Relaxed surfaces of Zn3GaO4 (I-42m)

Miller indices refer to the conventional cell with roughly a = 4.7 Å, c = 9.3 Å. A slab's termination, or an adsorbate's site, needn't be the most stable one. Unless it was free, the lattice is the bulk crystal's, which may come from another functional.

A (112) slab with N added as an adsorbate (3 Ga, 1 N, 12 O and 9 Zn atoms), relaxed in RPBE with the first 12 atoms held:
25
Lattice="5.7691 0 0 0 6.6676 0 0 0 20.1575" pbc="T T F"
O 5.736 0 5.911
O 2.828 1.748 5.99
O 0.074 3.334 6.045
O 2.828 4.92 5.99
Zn 1.885 0 6.152
Zn 4.798 1.661 6.181
Zn 4.798 5.007 6.181
Ga 1.912 3.334 6.393
O 1.91 3.334 8.441
O 2.006 0 8.576
O 4.764 1.584 8.565
O 4.764 5.084 8.565
Zn 0.934 1.624 8.679
Zn 3.862 3.343 9.129
Ga 3.838 0.01 9.166
Zn 0.97 5.004 9.242
O 3.575 0.22 11.032
O 3.906 3.181 11.118
O 1.287 4.63 11.178
Zn 2.526 1.826 11.547
Zn 3.099 5.013 11.949
Ga 5.623 3.685 12.088
O 0.669 1.851 12.162
Zn 5.472 0.113 12.404
N 4.757 5.112 13.055

A (112) slab with N added as an adsorbate (3 Ga, 1 N, 12 O and 9 Zn atoms), relaxed in RPBE with the first 12 atoms held:
25
Lattice="5.7691 0 0 0 6.6676 0 0 0 20.1575" pbc="T T F"
O 5.736 0 5.911
O 2.828 1.748 5.99
O 0.074 3.334 6.045
O 2.828 4.92 5.99
Zn 1.885 0 6.152
Zn 4.798 1.661 6.181
Zn 4.798 5.007 6.181
Ga 1.912 3.334 6.393
O 1.91 3.334 8.441
O 2.006 0 8.576
O 4.764 1.584 8.565
O 4.764 5.084 8.565
Zn 3.875 3.334 8.691
Zn 0.973 1.643 9.117
Zn 0.973 5.025 9.117
Ga 3.851 0 9.245
O 4.065 0 11.129
O 0.714 1.881 11.094
O 0.714 4.787 11.094
Ga 5.423 3.334 11.447
Zn 0.191 0 11.944
O 3.664 3.334 12.002
Zn 2.735 1.486 12.265
Zn 2.735 5.182 12.265
N 1.801 0 13.078

A (101) slab with GaZn2O2 beyond the crystal's formula (4 Ga, 14 O and 11 Zn atoms), relaxed in r2SCAN:
29
Lattice="4.6021 0 0 -2.301 5.1422 0 0 0 28.3446" pbc="T T F"
Zn 2.77 2.283 7.404
O 3.186 0.399 7.703
Ga -0.141 3.988 7.919
O 1.123 2.589 8.559
Zn 0.013 0.937 8.97
O -1.13 4.584 9.562
Zn 2.279 3.083 10.113
O 3.51 1.55 10.629
Zn 2.297 0.011 11.079
O 1.071 3.534 11.652
Ga -0.023 2.045 12.108
O 1.085 0.58 12.606
Zn 2.288 4.118 13.148
O -1.114 2.552 13.585
Zn 2.29 1.024 14.172
O 1.187 4.638 14.76
Zn -0.013 3.071 15.197
O 1.085 1.467 15.739
Ga 4.58 0.002 16.237
O -1.23 3.656 16.693
Zn 2.297 2.036 17.266
O 3.51 0.497 17.716
Zn -0.022 4.106 18.232
O 1.171 2.605 18.782
Zn 0.013 1.11 19.375
O -1.178 4.6 19.786
Ga 2.16 3.202 20.426
O 3.186 1.648 20.642
Zn 0.469 4.906 20.941

A (101) slab with Zn beyond the crystal's formula (3 Ga, 12 O and 10 Zn atoms), relaxed in r2SCAN:
25
Lattice="4.6021 0 0 -2.301 5.1422 0 0 0 26.2868" pbc="T T F"
Zn 0.474 0.269 7.357
Zn 2.166 1.935 7.828
O -1.306 3.528 7.806
O 3.383 0.348 8.641
Ga -0.02 4.017 9.029
O 1.042 2.607 9.66
Zn -0.015 0.986 10.064
O -1.089 4.596 10.555
Zn 2.305 3.084 11.082
O 3.489 1.546 11.679
Zn -0.005 5.13 12.128
O 1.09 3.524 12.665
Ga -0.016 2.053 13.143
O 1.09 0.583 13.622
Zn 2.296 4.119 14.159
O -1.113 2.56 14.608
Zn 2.305 1.022 15.204
O 1.212 4.653 15.732
Zn -0.015 3.121 16.223
O 1.042 1.499 16.627
Ga -0.02 0.089 17.258
O -1.219 3.758 17.646
O 3.296 0.578 18.481
Zn 2.166 2.171 18.459
Zn 0.474 3.838 18.93

A (101) slab with GaZnO2 beyond the crystal's formula (6 Ga, 22 O and 16 Zn atoms), relaxed in r2SCAN:
44
Lattice="4.6021 0 0 0 10.2844 0 0 0 25.1209" pbc="T T F"
O 3.513 3.486 7.095
Zn 2.529 2.078 7.701
Zn 0.451 7.474 7.846
O 3.167 0.346 8.181
O 0.952 5.65 8.196
Ga 4.595 4.097 8.366
Ga 2.13 9.109 8.389
O 1.049 2.576 8.998
O 3.428 7.75 9.036
Zn 4.568 0.931 9.431
Zn 2.373 6.092 9.436
O 3.5 4.543 9.962
O 1.152 9.735 10.043
Zn 2.279 3.063 10.501
Zn 4.587 8.221 10.584
O 3.491 1.543 11.098
O 1.219 6.692 11.095
Zn 2.29 0.002 11.543
Zn 0.012 5.131 11.487
O 1.08 3.514 12.069
O 3.384 8.684 12.122
Ga 4.575 2.053 12.56
Ga 2.29 7.195 12.56
O 3.384 5.706 12.999
O 1.08 0.593 13.052
Zn 2.29 4.105 13.578
Zn 0.012 9.26 13.634
O 3.491 2.564 14.022
O 1.219 7.699 14.026
Zn 4.587 6.17 14.537
Zn 2.279 1.043 14.619
O 1.152 4.656 15.078
O 3.5 9.847 15.159
Zn 4.568 3.175 15.69
Zn 2.373 8.299 15.685
O 1.049 1.53 16.123
O 3.428 6.641 16.085
Ga 2.13 5.282 16.732
Ga 4.595 0.01 16.755
O 3.167 3.76 16.94
O 0.952 8.74 16.925
Zn 0.451 6.917 17.275
Zn 2.529 2.028 17.42
O 3.513 0.62 18.026

A (101) slab (6 Ga, 24 O and 18 Zn atoms), relaxed in r2SCAN:
48
Lattice="4.6021 0 0 0 10.2844 0 0 0 26.2868" pbc="T T F"
Zn 0.5 0.399 7.343
O 1.126 8.773 7.714
Zn 2.172 2.027 7.766
O 3.349 3.441 7.803
Zn 0.214 7.238 8.255
O 3.477 0.341 8.644
O 0.878 5.574 8.778
Ga 4.504 4.011 9.003
Ga 2.34 9.233 9.023
O 3.348 7.708 9.569
O 1.019 2.656 9.713
Zn 2.286 6.044 10.016
Zn 0.015 1.03 10.063
O 1.229 9.717 10.542
O 3.469 4.585 10.611
Zn 2.294 3.072 11.091
Zn 0.008 8.209 11.088
O 3.491 1.539 11.696
O 1.208 6.69 11.685
Zn 0.006 5.134 12.111
Zn 2.305 10.267 12.116
O 3.405 8.658 12.649
O 1.085 3.533 12.697
Ga 4.591 2.053 13.143
Ga 2.298 7.195 13.143
O 1.085 0.573 13.59
O 3.405 5.732 13.638
Zn 2.305 4.124 14.17
Zn 0.006 9.257 14.176
O 3.491 2.567 14.591
O 1.208 7.701 14.602
Zn 2.294 1.034 15.196
Zn 0.008 6.182 15.199
O 1.229 4.674 15.745
O 3.469 9.806 15.675
Zn 0.015 3.077 16.223
Zn 2.286 8.347 16.271
O 1.019 1.451 16.574
O 3.348 6.683 16.718
Ga 4.504 0.095 17.284
Ga 2.34 5.158 17.264
O 0.878 8.817 17.509
O 3.477 3.765 17.643
Zn 0.214 7.153 18.032
O 3.349 0.665 18.484
Zn 2.172 2.079 18.521
O 1.126 5.617 18.573
Zn 0.5 3.707 18.944
